Relaxed structures: In0.1875Al0.6875Ga0.125N/AlN on AlN(0001)

Each layer is strained to the substrate's lattice, and an alloy is one quasirandom cell.

Bulk In0.1875Al0.6875Ga0.125N, strained in its (0001) plane (11 Al, 2 Ga, 3 In and 16 N atoms), relaxed in r2SCAN+rVV10:
32
Lattice="6.204 0 0 -3.102 5.3728 0 0 0 10.4655" pbc="T T T"
N 0.131 3.519 0.537
N 1.534 1.028 0.595
N 2.973 3.539 0.598
N 4.659 0.881 0.663
Al 3.099 1.806 1.242
Al -0.006 1.813 1.256
In -1.534 4.465 1.33
Al 1.541 4.466 1.295
N -0.109 1.884 3.135
N 3.213 1.867 3.148
N 1.539 4.472 3.231
N -1.536 4.352 3.411
Al 4.668 0.909 3.822
Al 0.016 3.563 3.941
Al 3.089 3.58 3.891
In 1.541 0.947 3.994
N 4.794 0.869 5.728
N 3.094 3.662 5.767
N 0.014 3.521 5.873
N 1.448 0.86 6.079
Ga 1.563 4.489 6.522
Al -0.025 1.78 6.592
Ga -1.558 4.433 6.593
In 3.175 1.795 6.654
N -0.039 1.784 8.503
N 1.549 4.49 8.507
N -1.567 4.461 8.588
N 3.107 1.786 8.743
Al 0.011 3.57 9.135
Al 1.516 0.903 9.178
Al 4.662 0.878 9.227
Al 3.07 3.592 9.206

A superlattice of the two layers (41 Al, 2 Ga, 5 In and 48 N atoms), relaxed in r2SCAN:
96
Lattice="6.204 0 0 -3.102 5.3728 0 0 0 30.6087" pbc="T T T"
N 1.567 1.041 0.628
N 0.142 3.524 0.586
N 2.992 3.525 0.602
N 4.666 0.892 0.673
Al 0.009 1.814 1.262
Al 3.122 1.811 1.276
In -1.529 4.471 1.335
Al 1.562 4.47 1.293
N -0.098 1.881 3.15
N 3.23 1.871 3.179
N 1.556 4.474 3.242
N -1.525 4.353 3.424
Al 4.682 0.908 3.831
Al 0.029 3.564 3.937
Al 3.101 3.585 3.9
In 1.552 0.947 3.997
N 4.8 0.868 5.742
N 3.098 3.665 5.781
N 0.019 3.521 5.88
N 1.451 0.862 6.09
Ga 1.565 4.489 6.525
Al -0.021 1.783 6.593
Ga -1.552 4.434 6.59
In 3.179 1.795 6.651
N -0.044 1.788 8.512
N 1.542 4.491 8.516
N -1.571 4.462 8.597
N 3.102 1.787 8.749
Al 0.006 3.572 9.136
Al 1.51 0.904 9.172
Al 4.657 0.88 9.221
Al 3.064 3.594 9.198
N 0.12 3.521 11.014
N 4.649 0.881 11.126
N 1.52 1.029 11.064
N 2.958 3.542 11.058
Al -0.022 1.812 11.715
Al 3.09 1.809 11.685
In -1.553 4.463 11.786
Al 1.532 4.471 11.755
N -0.135 1.883 13.604
N 3.208 1.877 13.588
N 1.533 4.48 13.704
N -1.563 4.355 13.878
Al 4.637 0.918 14.294
In 1.539 0.961 14.411
Al 0.001 3.572 14.378
Al 3.073 3.568 14.365
N 4.642 0.897 16.237
N 0.003 3.56 16.284
N 3.078 3.559 16.278
N 1.541 0.892 16.513
Al -0.033 1.79 16.947
Al 3.115 1.791 16.946
Al -1.562 4.439 16.917
Al 1.542 4.476 16.888
N -0.024 1.791 18.827
N 3.114 1.791 18.826
N -1.558 4.453 18.809
N 1.545 4.477 18.79
Al 1.545 0.886 19.382
Al 4.647 0.887 19.429
Al -0.004 3.579 19.415
Al 3.095 3.579 19.416
N 1.549 0.891 21.282
N 4.651 0.888 21.31
N 0.001 3.581 21.3
N 3.097 3.581 21.301
Al 0.003 1.787 21.893
Al 3.096 1.787 21.893
Al -1.553 4.477 21.893
Al 1.549 4.473 21.907
N 0.005 1.791 23.781
N 3.101 1.791 23.781
N -1.549 4.478 23.781
N 1.553 4.474 23.791
Al 1.553 0.894 24.384
Al 4.655 0.897 24.373
Al -0.001 3.581 24.384
Al 3.107 3.581 24.384
N 1.557 0.895 26.271
N 4.658 0.899 26.255
N 0.002 3.584 26.273
N 3.111 3.584 26.271
Al 0.002 1.789 26.862
Al 3.112 1.79 26.862
Al -1.545 4.481 26.883
Al 1.558 4.485 26.854
N 0.002 1.789 28.746
N 3.119 1.79 28.747
N 1.562 4.492 28.733
N -1.542 4.485 28.783
Al 0.03 3.58 29.334
Al 3.092 3.579 29.342
Al 1.562 0.921 29.355
Al 4.663 0.895 29.366

A superlattice of the two layers (39 Al, 4 Ga, 5 In and 48 N atoms), relaxed in r2SCAN:
96
Lattice="6.204 0 0 -3.102 5.3728 0 0 0 30.6087" pbc="T T T"
N -0.1 1.867 0.601
N 3.23 1.856 0.634
N -1.527 4.34 0.608
N 1.553 4.473 0.681
Al 4.683 0.9 1.268
Al 0.003 3.572 1.301
Al 3.124 3.593 1.261
In 1.55 0.887 1.364
N 3.13 3.696 3.141
N 4.805 0.876 3.155
N 0.012 3.542 3.246
N 1.46 0.871 3.456
Ga 1.576 4.492 3.89
Al -0.01 1.797 3.962
In 3.178 1.823 4.013
Ga -1.539 4.454 3.988
N -0.024 1.796 5.877
N 1.562 4.493 5.881
N -1.554 4.471 5.977
N 3.119 1.796 6.111
Al 1.529 0.916 6.541
Al 0.026 3.578 6.5
Al 4.674 0.886 6.58
Al 3.08 3.599 6.57
N 1.541 1.038 8.426
N 0.141 3.523 8.368
N 2.979 3.545 8.428
N 4.667 0.886 8.485
Al -0.002 1.818 9.07
Al 3.108 1.812 9.054
In -1.526 4.471 9.137
Al 1.548 4.474 9.11
N -0.112 1.887 10.951
N 3.218 1.871 10.964
N 1.54 4.477 11.046
N -1.536 4.354 11.224
Al 4.668 0.911 11.63
Al 0.018 3.567 11.741
Al 3.088 3.584 11.689
In 1.541 0.95 11.785
N 4.788 0.868 13.543
N 3.084 3.665 13.566
N 0.013 3.52 13.672
N 1.44 0.863 13.873
Ga 1.557 4.486 14.322
Al -0.028 1.784 14.383
In 3.163 1.799 14.441
Ga -1.561 4.432 14.362
N -0.043 1.786 16.299
N -1.576 4.452 16.344
N 1.537 4.478 16.319
N 3.088 1.786 16.539
Al 1.504 0.877 16.945
Al -0.017 3.572 16.927
Al 4.652 0.879 16.989
Al 3.08 3.595 16.987
N 1.52 0.882 18.838
N -0.01 3.575 18.824
N 4.652 0.88 18.864
N 3.084 3.591 18.863
Al 3.083 1.783 19.418
Al -1.562 4.472 19.443
Al -0.012 1.787 19.45
Al 1.534 4.469 19.459
N -0.008 1.79 21.331
N 3.091 1.785 21.312
N -1.556 4.472 21.326
N 1.538 4.471 21.337
Al 1.545 0.892 21.92
Al 4.642 0.894 21.919
Al -0.01 3.577 21.932
Al 3.095 3.574 21.918
N 1.548 0.892 23.805
N 4.648 0.894 23.804
N -0.005 3.578 23.813
N 3.1 3.576 23.803
Al -0.002 1.785 24.404
Al 3.098 1.787 24.405
Al -1.556 4.476 24.405
Al 1.55 4.475 24.396
N 0.004 1.786 26.29
N 3.102 1.788 26.291
N -1.551 4.478 26.29
N 1.555 4.476 26.275
Al 1.554 0.893 26.897
Al 4.655 0.888 26.881
Al 0.007 3.582 26.87
Al 3.1 3.582 26.882
N 0.016 3.586 28.746
N 1.561 0.895 28.793
N 4.659 0.885 28.761
N 3.101 3.584 28.764
Al -0.006 1.803 29.348
Al 3.125 1.798 29.367
Al -1.537 4.457 29.352
Al 1.553 4.474 29.378
